Relaxed structures from a DFT study of these cases:
- the reaction [C2H3O2]* + Ru(tmm)(CO)3 → [C2H3O2]Ru(tmm)(CO)2* + CO (Ru(tmm)(CO)3 = tricarbonyl(trimethylenemethane)ruthenium) at a full inhibitor layer of acetic acid (bound by AcOH + OH* → C2H3O2* + H2O; 0.7 per nm²) on methylated amorphous SiO2 (a model of SiOCH), with 2.8 Si-CH3 and 1.4 OH per nm²
- the reaction O-H* + Ru(tmm)(CO)3 → O-Ru(CO)3(tmm·H)* (Ru(tmm)(CO)3 = tricarbonyl(trimethylenemethane)ruthenium) at a full inhibitor layer of acetic acid (bound by AcOH + OH* → C2H3O2* + H2O; 0.7 per nm²) on methylated amorphous SiO2 (a model of SiOCH), with 2.8 Si-CH3 and 1.4 OH per nm²
- the reaction Ru(tmm)(CO)3 → Ru(tmm)(CO)2* + CO (Ru(tmm)(CO)3 = tricarbonyl(trimethylenemethane)ruthenium) at a full inhibitor layer of acetic acid (bound by AcOH + OH* → C2H3O2* + H2O; 0.7 per nm²) on methylated amorphous SiO2 (a model of SiOCH), with 2.8 Si-CH3 and 1.4 OH per nm²
- tricarbonyl(trimethylenemethane)ruthenium adsorbed on a full inhibitor layer of acetic acid (bound by AcOH + OH* → C2H3O2* + H2O; 0.7 per nm²) on methylated amorphous SiO2 (a model of SiOCH), with 2.8 Si-CH3 and 1.4 OH per nm²

They can include metastable forms and reference structures, such as a clean host or a free molecule. Learned potentials proposed many of the starting structures, and made any amorphous part.

A slab (C6H22O57Si29), relaxed in r2SCAN+rVV10 with the first 34 atoms held:
114
Lattice="12.0481 0 0 -0.1842 12.0409 0 0 0 25" pbc="T T F"
H 6.495 8.504 6
H 1.397 2.37 6.221
H 5.891 4.253 6.189
H 11.44 11.547 6.235
O 0.269 11.591 6.618
O 0.771 2.226 6.933
O 8.161 3.645 7.092
H 10.633 4.226 7.212
Si 6.606 3.958 7.436
Si 6.571 8.685 7.449
Si 0.771 0.764 7.654
O 7.192 10.182 7.744
H 2.94 4.14 7.884
Si 9.444 3.98 8.027
O 5.941 2.668 8.148
O 7.549 7.546 8.092
O 5.076 8.57 8.086
O 2.237 0.405 8.21
O 6.488 5.182 8.481
O 9.145 0.083 8.704
O 11.695 0.874 8.784
O 9.067 5.368 8.81
O 3.884 10.753 8.875
O 9.703 2.679 8.951
Si 7.654 6.183 8.968
Si 7.948 10.878 9.001
Si 3.326 0.06 9.347
Si 10.2 1.178 9.301
Si 4.285 9.267 9.312
O 8.806 9.659 9.647
O 2.968 8.441 9.835
O 6.863 11.426 10.101
O 5.329 9.28 10.562
O 2.308 11.819 10.685
Si 3.014 4.301 9.329
O 3.01 5.895 9.468
O 4.472 1.165 9.664
Si 5.366 2.517 9.668
O 4.38 3.745 9.99
O 1.798 3.602 10.148
O 7.309 6.466 10.516
Si 2.85 7.024 10.582
O 6.539 2.64 10.801
O 10.331 1.09 10.906
Si 9.201 9.485 11.214
O 1.411 6.787 11.296
O 10.678 10.039 11.485
O 11.732 3.259 11.557
O 4.138 7.031 11.581
Si 1.304 3.319 11.665
O 9.02 7.972 11.721
Si 7.09 11.47 11.715
Si 10.471 2.33 11.936
O 9.045 3.152 11.885
Si 4.97 8.401 11.918
O 7.93 0.853 12.043
Si 7.574 2.417 12.033
Si 7.675 7.094 11.954
Si 2.01 0.293 12.13
O 8.179 10.359 12.098
O 1.972 1.929 12.21
O 0.32 11.834 12.345
O 6.411 7.97 12.517
O 1.694 4.571 12.649
O 5.863 11.271 12.746
Si 1.163 6.12 12.762
Si 11.441 10.601 12.79
O 3.974 9.247 12.865
O 7.999 5.966 13.035
O 0.276 9.347 13.283
O 2.744 11.617 13.257
O 10.777 1.808 13.428
O 11.706 6.116 13.369
O 7.054 2.764 13.528
H 9.198 3.902 13.705
O 1.937 7.172 13.746
O 10.424 11.236 13.906
Si 3.355 10.276 13.956
Si 1.135 8.475 14.353
Si 5.956 11.257 14.416
Si 10.283 0.69 14.489
O 9.175 4.272 14.597
Si 8.504 5.766 14.575
H 0.977 2.247 14.713
H 8.263 10.36 14.699
O 8.729 0.976 14.759
H 7.016 9.122 14.767
O 6.187 0.744 14.924
Si 7.356 1.865 14.896
Si 11.302 6.477 14.949
O 2.256 9.508 14.878
O 9.711 6.804 14.953
O 4.526 10.711 14.95
C 7.263 10.143 15.063
H 1.537 0.647 15.188
H 6.237 5.448 15.442
O 0.061 7.852 15.385
C 1.245 1.627 15.57
C 7.11 6.031 15.738
H 6.829 7.086 15.728
H 11.35 4.185 15.815
O 11.032 0.866 15.918
H 2.077 2.074 16.104
H 0.858 5.006 16.056
C 11.82 5.128 16.084
H 7.264 10.191 16.155
C 0.068 1.483 16.482
C 7.28 2.75 16.496
H 6.374 3.35 16.582
H 8.147 3.377 16.681
H 7.374 5.771 16.764
H 11.549 5.359 17.116
H 7.238 1.981 17.271
O 0.023 1.837 17.622

A slab (C13H28O60RuSi29), relaxed in r2SCAN+rVV10 with the first 34 atoms held:
131
Lattice="12.0481 0 0 -0.1842 12.0409 0 0 0 30" pbc="T T F"
H 6.495 8.504 6
H 1.397 2.37 6.221
H 5.891 4.253 6.189
H 11.44 11.547 6.235
O 0.269 11.591 6.618
O 0.771 2.226 6.933
O 8.161 3.645 7.092
H 10.633 4.226 7.212
Si 6.606 3.958 7.436
Si 6.571 8.685 7.449
Si 0.771 0.764 7.654
O 7.192 10.182 7.744
H 2.94 4.14 7.884
Si 9.444 3.98 8.027
O 5.941 2.668 8.148
O 7.549 7.546 8.092
O 5.076 8.57 8.086
O 2.237 0.405 8.21
O 6.488 5.182 8.481
O 9.145 0.083 8.704
O 11.695 0.874 8.784
O 9.067 5.368 8.81
O 3.884 10.753 8.875
O 9.703 2.679 8.951
Si 7.654 6.183 8.968
Si 7.948 10.878 9.001
Si 3.326 0.06 9.346
Si 10.2 1.178 9.301
Si 4.285 9.267 9.312
O 8.806 9.659 9.647
O 2.968 8.441 9.835
O 6.863 11.426 10.101
O 5.329 9.28 10.562
O 2.308 11.819 10.685
Si 3.012 4.303 9.33
O 3.002 5.897 9.475
O 4.471 1.166 9.663
Si 5.365 2.517 9.67
O 4.38 3.747 9.988
O 1.797 3.602 10.148
O 7.308 6.467 10.516
Si 2.845 7.027 10.59
O 6.534 2.634 10.809
O 10.332 1.092 10.904
Si 9.206 9.483 11.212
O 1.41 6.79 11.313
O 10.687 10.031 11.47
O 11.733 3.266 11.561
O 4.136 7.034 11.585
Si 1.307 3.323 11.667
O 9.019 7.972 11.721
Si 7.095 11.468 11.715
Si 10.467 2.34 11.924
O 9.042 3.159 11.869
Si 4.967 8.406 11.919
Si 7.576 2.417 12.037
Si 7.672 7.096 11.955
Si 2.012 0.298 12.129
O 7.934 0.853 12.054
O 8.191 10.364 12.097
O 1.973 1.932 12.207
O 0.321 11.838 12.342
O 6.408 7.974 12.516
O 1.703 4.571 12.653
O 5.871 11.258 12.745
Si 1.171 6.119 12.782
Si 11.448 10.596 12.774
O 3.962 9.256 12.855
O 7.994 5.968 13.039
O 0.291 9.348 13.267
O 2.743 11.635 13.267
O 10.759 1.808 13.416
O 11.721 6.097 13.407
O 7.078 2.766 13.539
H 9.2 3.915 13.727
O 1.944 7.178 13.759
O 10.421 11.23 13.883
Si 3.357 10.285 13.954
Si 1.141 8.486 14.353
Si 5.97 11.245 14.416
Si 10.282 0.678 14.464
O 9.184 4.296 14.615
Si 8.502 5.786 14.581
H 7.05 9.117 14.723
O 8.753 0.986 14.811
H 0.615 2.567 14.767
H 8.282 10.369 14.766
O 6.207 0.737 14.908
H 1.785 1.25 14.941
Si 7.364 1.865 14.91
O 9.706 6.833 14.942
O 2.257 9.524 14.88
O 4.535 10.705 14.942
Si 11.295 6.5 14.973
C 7.268 10.128 15.07
O 0.057 7.881 15.381
C 1.157 1.96 15.487
H 6.233 5.481 15.458
C 7.112 6.059 15.746
H 6.837 7.116 15.734
O 11.095 0.828 15.876
H 11.279 4.264 16.002
H 1.821 2.561 16.106
H 0.819 5.053 16.157
C 11.786 5.21 16.184
H 7.22 10.133 16.162
H 3.631 0.505 16.434
C 0.237 1.19 16.369
C 7.274 2.764 16.5
H 6.405 3.418 16.552
H 8.169 3.346 16.702
H 7.379 5.804 16.772
H 4.508 1.917 17.209
H 11.546 5.545 17.196
C 3.889 1.038 17.341
H 7.162 2.008 17.282
C 10.622 10.01 17.307
O 0.485 0.861 17.512
H 2.592 10.698 17.842
O 11.532 9.803 17.936
C 4.014 0.29 18.552
C 2.923 11.246 18.719
Ru 2.224 1.281 18.825
C 2.129 3.155 18.802
O 2.17 4.309 18.801
C 4.172 1.114 19.728
H 4.782 2.006 19.653
H 2.912 10.707 19.657
C 1.219 1.053 20.41
H 4.18 0.63 20.698
O 0.704 0.904 21.427

A slab (C12H28O59RuSi29), relaxed in r2SCAN+rVV10 with the first 34 atoms held:
129
Lattice="12.0481 0 0 -0.1842 12.0409 0 0 0 30" pbc="T T F"
H 6.495 8.504 6
H 1.397 2.37 6.221
H 5.891 4.253 6.189
H 11.44 11.547 6.235
O 0.269 11.591 6.618
O 0.771 2.226 6.933
O 8.161 3.645 7.092
H 10.633 4.226 7.212
Si 6.606 3.958 7.436
Si 6.571 8.685 7.449
Si 0.771 0.764 7.654
O 7.192 10.182 7.744
H 2.94 4.14 7.884
Si 9.444 3.98 8.027
O 5.941 2.668 8.148
O 7.549 7.546 8.092
O 5.076 8.57 8.086
O 2.237 0.405 8.21
O 6.488 5.182 8.481
O 9.145 0.083 8.704
O 11.695 0.874 8.784
O 9.067 5.368 8.81
O 3.884 10.753 8.875
O 9.703 2.679 8.951
Si 7.654 6.183 8.968
Si 7.948 10.878 9.001
Si 3.326 0.06 9.346
Si 10.2 1.178 9.301
Si 4.285 9.267 9.312
O 8.806 9.659 9.647
O 2.968 8.441 9.835
O 6.863 11.426 10.101
O 5.329 9.28 10.562
O 2.308 11.819 10.685
Si 3.013 4.305 9.332
O 3.001 5.898 9.481
O 4.471 1.166 9.664
Si 5.366 2.517 9.671
O 4.38 3.748 9.988
O 1.797 3.606 10.151
O 7.306 6.469 10.515
Si 2.844 7.029 10.595
O 6.533 2.635 10.813
O 10.333 1.091 10.903
Si 9.208 9.482 11.21
O 1.411 6.793 11.323
O 10.693 10.024 11.46
O 11.734 3.267 11.564
O 4.135 7.04 11.591
Si 1.308 3.327 11.67
O 9.018 7.971 11.72
Si 7.098 11.469 11.715
Si 10.469 2.339 11.923
O 9.046 3.159 11.865
Si 4.967 8.41 11.922
Si 7.58 2.418 12.038
Si 7.67 7.097 11.953
Si 2.012 0.301 12.128
O 7.936 0.853 12.054
O 8.197 10.366 12.095
O 1.976 1.934 12.206
O 0.319 11.842 12.336
O 6.409 7.978 12.517
O 1.703 4.573 12.658
O 5.875 11.259 12.746
Si 1.171 6.122 12.793
Si 11.455 10.591 12.762
O 3.967 9.265 12.86
O 7.989 5.966 13.034
O 0.31 9.351 13.251
O 2.741 11.641 13.268
O 10.759 1.801 13.413
O 11.724 6.098 13.424
O 7.095 2.767 13.545
H 9.209 3.924 13.726
O 1.946 7.18 13.77
O 10.419 11.216 13.868
Si 3.358 10.294 13.958
Si 1.145 8.495 14.353
Si 5.973 11.25 14.416
Si 10.294 0.664 14.458
O 9.196 4.308 14.612
Si 8.502 5.793 14.576
H 7.033 9.111 14.744
H 8.276 10.353 14.736
O 8.768 0.973 14.817
H 1.728 1.443 14.842
H 0.476 2.691 14.796
O 6.224 0.739 14.908
Si 7.384 1.863 14.914
O 9.696 6.854 14.928
O 2.261 9.531 14.883
O 4.534 10.723 14.946
Si 11.286 6.523 14.981
C 7.267 10.127 15.069
H 6.231 5.483 15.444
O 0.047 7.907 15.376
C 1.086 2.081 15.456
C 7.11 6.057 15.741
H 6.836 7.114 15.739
O 11.127 0.783 15.861
H 1.742 2.686 16.079
H 11.241 4.315 16.074
H 3.699 0.874 16.222
H 0.786 5.092 16.216
C 11.756 5.261 16.228
H 7.238 10.152 16.161
C 0.259 1.206 16.332
C 7.317 2.763 16.505
H 6.488 3.468 16.543
H 8.241 3.293 16.719
H 7.375 5.791 16.765
H 4.427 2.355 17.023
C 3.931 1.399 17.141
H 11.511 5.631 17.227
H 7.145 2.016 17.284
O 0.576 0.845 17.447
H 2.965 10.92 17.576
C 4.205 0.625 18.309
C 3.26 11.472 18.463
Ru 2.325 1.379 18.706
C 2.022 3.227 18.795
O 1.947 4.377 18.866
H 3.356 10.9 19.377
C 4.319 1.413 19.515
H 4.814 2.375 19.455
C 1.42 0.958 20.311
H 4.432 0.896 20.46
O 0.967 0.699 21.335
